Relaxed structures: Fm-3m Cu(110) on R-3 Ba2BiSbO6(10-14)

6 cells of Cu(110) on 1 of Ba2BiSbO6(10-14), with [1-1-1] along [1-210]; the film is strained by −1.9% and −2.3% in the plane and +2.1% along its normal. The learned potential PET-MAD placed the film on the substrate, for up to three pairs of terminations. DFT then relaxed up to 6 Å on each side of the interface, with the rest of the substrate held and the rest of the film rigid, and the same atoms of each slab alone.

The interface (12 Ba, 6 Bi, 60 Cu, 36 O and 6 Sb atoms), relaxed in r2SCAN+rVV10:
120
Lattice="6.0659 0 0 0 8.5422 0 0 0 43.2" pbc="T T F"
O 0.736 4.128 6.626
O 4.372 8.415 6.649
Bi 2.575 4.116 7.493
Ba 5.756 1.985 7.618
Ba 5.702 6.211 7.655
O 2.7 1.833 7.87
O 2.851 6.399 7.899
Sb 2.926 8.392 7.876
O 1.05 8.336 8.449
O 4.803 3.992 9.169
O 1.66 4.204 9.473
O 3.954 8.436 9.535
O 0.227 2.135 10.736
Ba 2.998 2.089 10.713
Sb 6.058 4.117 10.656
Ba 3.03 6.146 10.719
O 5.865 6.109 10.664
Bi 6.021 8.407 10.695
O 4.528 3.924 11.942
O 1.783 8.226 12.145
O 1.25 4.332 12.228
O 4.571 0.093 12.43
O 2.745 1.868 13.669
Ba 0 2.033 13.681
Bi 3.033 4.162 13.69
Ba 0 6.291 13.699
O 3.321 6.456 13.71
Sb 3.033 8.433 13.69
O 1.495 8.231 14.949
O 4.283 0.098 15.235
O 4.816 3.991 15.152
O 1.538 4.4 15.437
Ba 3.033 2.056 16.706
O 0.288 2.221 16.717
Sb 0 4.198 16.697
O 5.778 6.175 16.676
Ba 3.033 6.34 16.688
Bi 0 8.469 16.697
O 4.528 3.996 17.956
O 1.25 4.405 18.242
O 1.783 8.299 18.159
O 4.571 0.165 18.444
O 3.267 6.494 19.633
O 2.751 1.905 19.708
Ba 6.028 2.12 19.653
Bi 3.006 4.274 19.703
Ba 6.043 6.356 19.738
Sb 3.023 8.481 19.698
O 1.431 8.229 20.985
O 4.292 0.017 21.226
O 4.829 4.295 21.317
O 1.553 4.592 21.421
O 0.278 2.168 22.248
Ba 3.046 2.176 22.459
Ba 3.135 6.427 22.577
Bi 0.143 0.095 22.814
Sb 0.084 4.181 22.854
O 5.799 6.202 23.175
O 2.182 0.029 23.773
O 4.451 3.67 24.013
Cu 5.278 2.208 25.225
Cu 1.319 3.601 25.18
Cu 5.513 6.347 25.157
Cu 3.374 0.623 25.27
Cu 3.491 4.787 25.283
Cu 1.428 7.77 25.388
Cu 5.404 8.539 26.422
Cu 1.29 1.448 26.469
Cu 1.46 5.633 26.501
Cu 3.482 6.98 26.478
Cu 3.319 2.752 26.581
Cu 5.458 4.25 26.6
Cu 5.469 6.387 27.736
Cu 3.386 0.626 27.769
Cu 5.395 2.09 27.797
Cu 1.37 3.519 27.805
Cu 3.42 4.912 27.823
Cu 1.387 7.792 27.795
Cu 1.377 1.374 29.07
Cu 3.401 2.784 29.099
Cu 5.427 4.231 29.095
Cu 1.385 5.648 29.09
Cu 3.418 7.061 29.067
Cu 5.423 8.495 29.065
Cu 3.406 0.655 30.341
Cu 5.429 2.08 30.349
Cu 5.428 6.363 30.336
Cu 1.385 7.781 30.339
Cu 1.383 3.505 30.353
Cu 3.404 4.936 30.355
Cu 1.383 1.372 31.63
Cu 3.405 2.796 31.63
Cu 5.427 4.22 31.63
Cu 1.383 5.643 31.63
Cu 3.405 7.067 31.63
Cu 5.427 8.491 31.63
Cu 3.405 0.661 32.892
Cu 5.427 2.084 32.892
Cu 1.383 3.508 32.892
Cu 3.405 4.932 32.892
Cu 5.427 6.356 32.892
Cu 1.383 7.779 32.892
Cu 1.386 1.375 34.155
Cu 3.408 2.798 34.155
Cu 5.43 4.222 34.155
Cu 1.386 5.646 34.155
Cu 3.408 7.07 34.155
Cu 5.43 8.493 34.155
Cu 3.406 0.661 35.462
Cu 5.428 2.085 35.462
Cu 1.385 3.509 35.462
Cu 3.406 4.933 35.462
Cu 5.428 6.356 35.462
Cu 1.385 7.78 35.462
Cu 1.383 1.373 36.642
Cu 3.405 2.797 36.642
Cu 5.427 4.221 36.642
Cu 1.383 5.644 36.642
Cu 3.405 7.068 36.642
Cu 5.427 8.492 36.642

The slab of R-3 Ba2BiSbO6(10-14) alone (12 Ba, 6 Bi, 36 O and 6 Sb atoms), relaxed in r2SCAN+rVV10:
60
Lattice="6.0659 0 0 0 8.5422 0 0 0 30.24" pbc="T T F"
O 0.736 4.128 6.554
O 4.372 8.415 6.578
Bi 2.575 4.116 7.421
Ba 5.756 1.985 7.546
Ba 5.702 6.211 7.584
O 2.7 1.833 7.798
O 2.851 6.399 7.827
Sb 2.926 8.392 7.805
O 1.05 8.336 8.377
O 4.803 3.992 9.097
O 1.66 4.204 9.401
O 3.954 8.436 9.463
Ba 2.998 2.089 10.641
Sb 6.058 4.117 10.584
Ba 3.03 6.146 10.648
O 5.865 6.109 10.593
Bi 6.021 8.407 10.623
O 0.227 2.135 10.665
O 4.528 3.924 11.871
O 1.783 8.226 12.073
O 1.25 4.332 12.156
O 4.571 0.093 12.358
O 2.745 1.868 13.598
Ba 0 2.033 13.609
Bi 3.033 4.162 13.618
Ba 0 6.291 13.627
O 3.321 6.456 13.639
Sb 3.033 8.433 13.618
O 1.495 8.231 14.878
O 4.816 3.991 15.08
O 4.283 0.098 15.163
O 1.538 4.4 15.365
Ba 3.033 2.056 16.634
O 0.288 2.221 16.646
Sb 0 4.198 16.625
O 5.778 6.175 16.605
Ba 3.033 6.34 16.616
Bi 0 8.469 16.625
O 4.528 3.996 17.885
O 1.783 8.299 18.087
O 1.25 4.405 18.17
O 4.571 0.165 18.372
Ba 0.04 2.002 19.596
O 2.817 1.958 19.582
Bi 3.083 4.225 19.607
Ba 0.006 6.485 19.594
O 3.223 6.519 19.653
Sb 3.045 8.515 19.656
O 5.124 4.193 20.777
O 1.382 8.434 20.847
O 4.307 0.085 21.137
O 1.982 4.29 21.855
O 0.313 2.254 22.43
Sb 0.107 4.238 22.424
O 0.176 6.23 22.395
Ba 3.402 6.418 22.646
Ba 3.354 2.107 22.684
Bi 0.462 8.514 22.813
O 4.749 4.219 23.669
O 2.304 8.503 23.666

The strained slab of Fm-3m Cu(110) alone (60 Cu atoms), relaxed in r2SCAN+rVV10:
60
Lattice="6.0659 0 0 0 8.5422 0 0 0 25.6" pbc="T T F"
Cu 3.4 0.663 7.104
Cu 5.422 2.087 7.104
Cu 1.378 3.511 7.104
Cu 3.4 4.935 7.104
Cu 5.422 6.358 7.104
Cu 1.378 7.782 7.104
Cu 1.378 1.375 8.284
Cu 3.4 2.799 8.284
Cu 5.422 4.223 8.284
Cu 1.378 5.646 8.284
Cu 3.4 7.07 8.284
Cu 5.422 8.494 8.284
Cu 3.4 0.663 9.614
Cu 5.422 2.087 9.614
Cu 1.378 3.511 9.614
Cu 3.4 4.935 9.614
Cu 5.422 6.358 9.614
Cu 1.378 7.782 9.614
Cu 1.378 1.375 10.88
Cu 3.4 2.799 10.88
Cu 5.422 4.223 10.88
Cu 1.378 5.646 10.88
Cu 3.4 7.07 10.88
Cu 5.422 8.494 10.88
Cu 3.4 0.663 12.163
Cu 5.422 2.087 12.163
Cu 1.378 3.51 12.163
Cu 3.4 4.934 12.163
Cu 5.422 6.358 12.163
Cu 1.378 7.782 12.163
Cu 1.378 1.375 13.436
Cu 3.4 2.798 13.436
Cu 5.422 4.222 13.436
Cu 1.378 5.646 13.436
Cu 3.4 7.069 13.436
Cu 5.422 8.493 13.436
Cu 3.4 0.663 14.698
Cu 5.422 2.087 14.698
Cu 1.378 3.51 14.698
Cu 3.4 4.934 14.698
Cu 5.422 6.358 14.698
Cu 1.378 7.782 14.698
Cu 1.381 1.377 15.961
Cu 3.403 2.801 15.961
Cu 5.425 4.225 15.961
Cu 1.381 5.648 15.961
Cu 3.403 7.072 15.961
Cu 5.425 8.496 15.961
Cu 3.401 0.664 17.267
Cu 5.423 2.088 17.267
Cu 1.379 3.511 17.267
Cu 3.401 4.935 17.267
Cu 5.423 6.359 17.267
Cu 1.379 7.782 17.267
Cu 1.378 1.376 18.447
Cu 3.4 2.799 18.447
Cu 5.422 4.223 18.447
Cu 1.378 5.647 18.447
Cu 3.4 7.071 18.447
Cu 5.422 8.494 18.447

The interface (12 Ba, 6 Bi, 60 Cu, 36 O and 6 Sb atoms), relaxed in r2SCAN+rVV10:
120
Lattice="6.0659 0 0 0 8.5422 0 0 0 43.2" pbc="T T F"
O 5.396 4.119 6.54
O 1.695 8.339 6.584
Bi 3.547 4.129 7.383
Ba 0.396 2.036 7.623
Ba 0.324 6.267 7.625
O 3.193 1.845 7.815
O 3.432 6.407 7.806
Sb 3.156 8.389 7.799
O 5.016 8.485 8.416
O 4.513 4.008 9.301
O 1.39 4.275 9.308
O 2.099 8.314 9.435
Ba 3.041 2.074 10.654
O 0.227 2.156 10.674
Sb 6.047 4.146 10.651
Ba 3.047 6.1 10.655
O 5.822 6.135 10.693
Bi 0.089 8.407 10.683
O 4.528 3.924 11.936
O 1.783 8.226 12.139
O 1.25 4.332 12.222
O 4.571 0.093 12.424
O 2.745 1.868 13.663
Ba 0 2.033 13.674
Bi 3.033 4.162 13.684
Ba 0 6.291 13.693
O 3.321 6.456 13.704
Sb 3.033 8.433 13.684
O 1.495 8.231 14.943
O 4.816 3.991 15.146
O 4.283 0.098 15.229
O 1.538 4.4 15.431
Ba 3.033 2.056 16.7
O 0.288 2.221 16.711
Sb 0 4.198 16.691
O 5.778 6.175 16.67
Ba 3.033 6.34 16.681
Bi 0 8.469 16.691
O 4.528 3.996 17.95
O 1.25 4.405 18.235
O 1.783 8.299 18.153
O 4.571 0.165 18.438
O 2.783 1.959 19.604
Ba 0.011 2.109 19.724
Bi 3.033 4.179 19.695
Ba 0.022 6.406 19.679
O 3.316 6.553 19.732
Sb 3.066 8.524 19.689
O 4.512 0.267 21.149
O 1.638 8.424 21.061
O 4.591 3.791 21.309
O 1.306 4.131 21.416
O 5.642 6.227 22.266
Ba 2.951 6.386 22.464
Ba 2.946 2.095 22.584
Sb 5.953 4.257 22.846
Bi 5.872 8.385 22.865
O 0.363 2.133 23.267
O 3.885 8.414 23.871
O 1.479 5 24.017
Cu 0.693 1.894 25.215
Cu 4.798 3.421 25.268
Cu 2.72 0.391 25.382
Cu 2.757 4.691 25.403
Cu 0.726 6.194 25.371
Cu 4.733 7.546 25.437
Cu 2.747 2.557 26.541
Cu 4.777 1.226 26.584
Cu 0.716 3.992 26.634
Cu 4.754 5.444 26.626
Cu 0.712 8.297 26.571
Cu 2.725 6.835 26.679
Cu 0.731 1.871 27.827
Cu 2.752 0.452 27.881
Cu 4.754 3.304 27.857
Cu 2.732 4.701 27.908
Cu 0.703 6.146 27.901
Cu 4.773 7.591 27.9
Cu 4.777 1.17 29.156
Cu 2.74 2.577 29.166
Cu 0.708 4.001 29.164
Cu 4.757 5.431 29.186
Cu 2.74 6.855 29.19
Cu 0.733 8.293 29.175
Cu 2.752 0.454 30.438
Cu 0.723 1.877 30.43
Cu 4.761 3.291 30.433
Cu 2.735 4.713 30.445
Cu 0.719 6.145 30.442
Cu 4.771 7.571 30.439
Cu 4.766 1.161 31.721
Cu 2.744 2.585 31.721
Cu 0.722 4.009 31.721
Cu 4.766 5.432 31.721
Cu 2.744 6.856 31.721
Cu 0.722 8.28 31.721
Cu 2.744 0.449 32.983
Cu 0.722 1.873 32.983
Cu 4.766 3.297 32.983
Cu 2.744 4.72 32.983
Cu 0.722 6.144 32.983
Cu 4.766 7.568 32.983
Cu 4.769 1.159 34.246
Cu 2.747 2.583 34.246
Cu 0.725 4.006 34.246
Cu 4.769 5.43 34.246
Cu 2.747 6.854 34.246
Cu 0.725 8.277 34.246
Cu 2.745 0.448 35.553
Cu 0.723 1.872 35.553
Cu 4.767 3.296 35.553
Cu 2.745 4.72 35.553
Cu 0.723 6.143 35.553
Cu 4.767 7.567 35.553
Cu 4.766 1.16 36.733
Cu 2.744 2.584 36.733
Cu 0.722 4.008 36.733
Cu 4.766 5.431 36.733
Cu 2.744 6.855 36.733
Cu 0.722 8.279 36.733

The slab of R-3 Ba2BiSbO6(10-14) alone (12 Ba, 6 Bi, 36 O and 6 Sb atoms), relaxed in r2SCAN+rVV10:
60
Lattice="6.0659 0 0 0 8.5422 0 0 0 30.72" pbc="T T F"
O 5.396 4.119 6.717
O 1.695 8.339 6.761
Bi 3.547 4.129 7.56
Ba 0.396 2.036 7.8
Ba 0.324 6.267 7.803
O 3.193 1.845 7.992
O 3.432 6.407 7.983
Sb 3.156 8.389 7.976
O 5.016 8.485 8.593
O 4.513 4.008 9.478
O 1.39 4.275 9.485
O 2.099 8.314 9.612
Ba 3.041 2.074 10.831
Sb 6.047 4.146 10.828
Ba 3.047 6.1 10.832
O 0.227 2.156 10.851
O 5.822 6.135 10.87
Bi 0.089 8.407 10.86
O 4.528 3.924 12.113
O 1.783 8.226 12.316
O 1.25 4.332 12.399
O 4.571 0.093 12.601
O 2.745 1.868 13.84
Ba 0 2.033 13.851
Bi 3.033 4.162 13.861
Ba 0 6.291 13.87
O 3.321 6.456 13.881
Sb 3.033 8.433 13.861
O 1.495 8.231 15.12
O 4.816 3.991 15.323
O 4.283 0.098 15.405
O 1.538 4.4 15.608
O 5.778 6.175 16.847
Ba 3.033 2.056 16.877
O 0.288 2.221 16.888
Sb 0 4.198 16.868
Ba 3.033 6.34 16.858
Bi 0 8.469 16.868
O 4.528 3.996 18.127
O 1.783 8.299 18.33
O 1.25 4.405 18.413
O 4.571 0.165 18.615
O 2.815 1.939 19.88
Ba 6.047 2.01 19.898
Bi 2.928 4.227 19.854
O 3.255 6.496 19.865
Ba 6.045 6.53 19.894
Sb 3.048 8.488 19.895
O 0.956 4.311 21.118
O 1.63 8.37 21.231
O 4.571 0.068 21.254
O 4.077 4.163 22.155
O 5.906 2.248 22.711
Sb 5.942 4.246 22.743
O 5.711 6.234 22.717
Ba 2.635 2.058 22.916
Ba 2.69 6.366 22.914
Bi 5.545 8.504 23.157
O 1.305 4.288 23.982
O 3.696 8.512 23.992
